Hexagonal W3InO9 from first principles

The starting structure is a guess, made by putting other elements into another crystal's structure, and relaxing or resizing it with learned potentials.

How was it computed?
r2SCAN: meta-GGA DFT (VASP), gave the structure
HSE06: hybrid DFT (VASP), at the r2SCAN geometry
PET-OMat-S: machine-learned potential, relaxed for itself

Computing times, on virtual CPUs of a shared Intel Xeon server
Method | k-points | One run
r2SCAN (VASP) | 5×5×8 | not given
r2SCAN (GPAW) | 5×5×8 | 18 min on 8 CPUs
MVS (VASP) | 5×5×8 | not given
HSE06 (VASP) | 6×6×8 | not given
PET-OMat-S | n/a | under 1 s on 1 CPU
One run is the wall time to compute the 13-atom cell from scratch, at fixed geometry with those k-points, plus any analysis of its bands, orbitals and charges, which differs between methods. HSE06 (VASP) takes its exact exchange from every second k-point along each axis.

A machine-learned potential finds that this structure, once disturbed, distorts and gains at least 7 meV per atom. HSE06 tends to make a metal's bands too wide and its moments too large, so a GGA is often nearer to measurement. The density of states is a broadened average over interpolated bands, and can be 20% or more from the value at the Fermi level itself.

What does the calculation predict?
Property | Method and value
Formation energy (eV/atom) | r2SCAN gives −2.171
Volume per atom (Å³) | r2SCAN gives 14.01, PET-OMat-S gives 14.68
Density of states within 0.4 eV of E_F (states/eV per atom) | r2SCAN gives 0.16, HSE06 gives 0.10

It has no band gap in r2SCAN, and the states at the Fermi level are mainly W d. It has none in HSE06 either.

What is known of its stability?
At 0 K, PET-OMat-S finds it unstable, with imaginary vibration at the zone centre (down to 458i cm⁻¹).

Where are the atoms?
Hexagonal, P6mm (No. 183), with a = 7.426 Å, c = 3.814 Å
O 3c (0, 1/2, 0.284), 6e (0.2108, 0.4216, 0.786)
In 1a (0, 0, 0.011)
W 3c (0, 1/2, 0.781)